Relaxed structures: F-43m VFeSb(110) on Pnma MoO3(100)

2 cells of VFeSb(110) on 3 of MoO3(100), with [1-10] along [001]; the film is strained by −3.6% and −3.9% in the plane and +4.3% along its normal. The learned potential PET-MAD placed the film on the substrate, for up to three pairs of terminations. DFT then relaxed up to 6 Å on each side of the interface, with the rest of the substrate held and the rest of the film rigid, and the same atoms of each slab alone.

The interface (22 Fe, 18 Mo, 54 O, 22 Sb and 22 V atoms), relaxed in r2SCAN+rVV10:
138
Lattice="0 3.9015 0 -11.0606 0 0 0 0 56" pbc="T T F"
O -10.141 0.112 6.79
O -6.455 0.112 6.79
O -2.768 0.112 6.79
Mo -10.141 0.282 8.446
Mo -6.454 0.282 8.446
Mo -2.768 0.282 8.446
O -10.143 2.015 8.663
O -6.456 2.015 8.663
O -2.769 2.015 8.663
O -8.299 3.886 8.987
O -4.612 3.886 8.987
O -0.925 3.886 8.987
O -10.143 0.001 10.824
O -6.456 0.001 10.824
O -2.77 0.001 10.824
O -8.3 1.88 11.124
O -4.614 1.88 11.124
O -0.927 1.88 11.124
Mo -8.297 3.609 11.352
Mo -4.61 3.609 11.352
Mo -0.923 3.609 11.352
O -8.296 3.767 13.017
O -4.609 3.767 13.017
O -0.922 3.767 13.017
O -10.139 1.817 13.611
O -6.452 1.817 13.611
O -2.765 1.817 13.611
Mo -10.139 1.651 15.277
Mo -6.452 1.651 15.277
Mo -2.765 1.651 15.277
O -10.139 3.819 15.5
O -6.452 3.819 15.5
O -2.765 3.819 15.5
O -8.296 1.95 15.808
O -4.609 1.95 15.808
O -0.922 1.95 15.808
O -10.139 1.951 17.628
O -6.452 1.951 17.628
O -2.765 1.951 17.628
O -8.296 0.082 17.936
O -4.609 0.082 17.936
O -0.922 0.082 17.936
Mo -8.296 2.25 18.159
Mo -4.609 2.25 18.159
Mo -0.922 2.25 18.159
O -8.296 2.085 19.825
O -4.609 2.085 19.825
O -0.922 2.085 19.825
O -10.139 0.134 20.42
O -6.452 0.134 20.42
O -2.765 0.134 20.42
Mo -10.085 0.293 22.077
Mo -6.424 0.318 22.082
Mo -2.832 0.262 22.087
O -2.873 2.039 22.286
O -10.014 2.057 22.268
O -6.447 2.069 22.331
O -0.917 0.079 22.535
O -8.178 0.078 22.818
O -4.705 0.066 22.843
O -10.106 3.899 24.233
O -2.742 0.014 24.35
O -0.917 1.883 24.584
Mo -0.917 3.642 24.652
Mo -8.337 3.9 24.987
O -6.524 0.004 25.05
O -4.505 1.959 25.212
Mo -4.524 3.895 25.218
O -8.509 1.952 25.565
O -0.52 3.829 26.329
O -8.908 3.895 26.94
O -3.396 3.886 26.882
V -9.042 1.94 27.475
V -3.542 1.938 27.832
Fe -4.979 3.894 27.806
Sb -6.436 1.942 27.937
Fe -10.577 3.888 27.869
Sb -0.948 1.931 28.07
Fe -7.847 1.938 29.978
Fe -2.387 1.935 30.037
Sb -9.341 3.888 30.005
V -6.567 3.89 29.993
Sb -3.854 3.886 30.022
V -1.029 3.884 30.072
V -9.341 1.936 32.094
Sb -6.608 1.937 32.119
V -3.825 1.936 32.133
Sb -1.073 1.935 32.141
Fe -10.663 3.886 32.098
Fe -5.136 3.888 32.118
Fe -7.9 1.936 34.228
Fe -2.369 1.936 34.228
Sb -9.38 3.886 34.227
V -6.59 3.887 34.227
Sb -3.85 3.886 34.227
V -1.059 3.887 34.227
V -9.355 1.936 36.344
Sb -6.615 1.936 36.344
V -3.824 1.936 36.344
Sb -1.085 1.936 36.344
Fe -10.665 3.887 36.345
Fe -5.135 3.887 36.345
Fe -7.9 1.936 38.461
Fe -2.369 1.936 38.461
Sb -9.38 3.886 38.461
V -6.59 3.887 38.461
Sb -3.85 3.886 38.461
V -1.059 3.887 38.461
V -9.355 1.936 40.578
Sb -6.615 1.936 40.577
V -3.824 1.936 40.578
Sb -1.085 1.936 40.577
Fe -10.665 3.887 40.578
Fe -5.135 3.887 40.578
Fe -7.9 1.936 42.695
Fe -2.369 1.936 42.695
Sb -9.38 3.886 42.694
V -6.59 3.887 42.694
Sb -3.85 3.886 42.694
V -1.059 3.887 42.694
Fe -10.704 3.885 44.746
Fe -5.174 3.885 44.746
V -9.387 1.937 44.761
V -3.856 1.937 44.761
Sb -6.652 1.935 44.852
Sb -1.122 1.935 44.852
Sb -9.41 3.888 46.823
Sb -3.88 3.888 46.823
Fe -7.966 1.937 46.947
Fe -2.436 1.937 46.947
V -6.625 3.887 47.044
V -1.095 3.887 47.044
V -9.51 1.94 48.825
V -3.98 1.94 48.825
Fe -10.778 3.886 48.837
Fe -5.247 3.886 48.837
Sb -6.806 1.934 49.262
Sb -1.275 1.934 49.262

The strained slab of F-43m VFeSb(110) alone (22 Fe, 22 Sb and 22 V atoms), relaxed in r2SCAN+rVV10:
66
Lattice="0 3.9015 0 -11.0606 0 0 0 0 35.84" pbc="T T F"
Sb -6.746 1.935 7.07
Sb -1.215 1.935 7.07
Fe -10.695 3.886 7.546
Fe -5.164 3.886 7.546
V -9.398 1.936 7.593
V -3.868 1.936 7.593
Fe -7.859 1.936 9.399
Fe -2.328 1.936 9.399
V -6.481 3.887 9.361
V -0.951 3.886 9.361
Sb -9.281 3.886 9.569
Sb -3.751 3.886 9.569
Sb -6.565 1.936 11.538
Sb -1.034 1.936 11.538
V -9.3 1.936 11.622
V -3.77 1.936 11.622
Fe -10.614 3.887 11.615
Fe -5.083 3.887 11.615
Fe -7.833 1.936 13.688
Fe -2.302 1.936 13.688
Sb -9.313 3.886 13.687
V -6.522 3.887 13.688
Sb -3.783 3.886 13.687
V -0.992 3.887 13.688
V -9.287 1.936 15.804
Sb -6.548 1.935 15.804
V -3.757 1.936 15.804
Sb -1.018 1.935 15.804
Fe -10.598 3.887 15.805
Fe -5.067 3.887 15.805
Fe -7.833 1.936 17.922
Fe -2.302 1.936 17.922
Sb -9.313 3.886 17.921
V -6.522 3.887 17.921
Sb -3.783 3.886 17.921
V -0.992 3.887 17.921
V -9.287 1.936 20.038
Sb -6.548 1.935 20.038
V -3.757 1.936 20.038
Sb -1.018 1.935 20.038
Fe -10.598 3.887 20.038
Fe -5.067 3.887 20.038
Fe -7.833 1.936 22.155
Fe -2.302 1.936 22.155
Sb -9.313 3.886 22.154
V -6.522 3.887 22.155
Sb -3.783 3.886 22.154
V -0.992 3.887 22.155
V -9.32 1.936 24.221
V -3.789 1.936 24.221
Fe -10.637 3.885 24.206
Fe -5.107 3.885 24.206
Sb -6.585 1.934 24.312
Sb -1.055 1.934 24.312
Sb -9.343 3.888 26.283
Sb -3.812 3.888 26.283
Fe -7.899 1.936 26.407
Fe -2.369 1.936 26.407
V -6.558 3.887 26.504
V -1.028 3.887 26.504
V -9.443 1.939 28.285
V -3.913 1.939 28.285
Fe -10.711 3.886 28.297
Fe -5.18 3.886 28.297
Sb -6.738 1.934 28.723
Sb -1.208 1.934 28.723
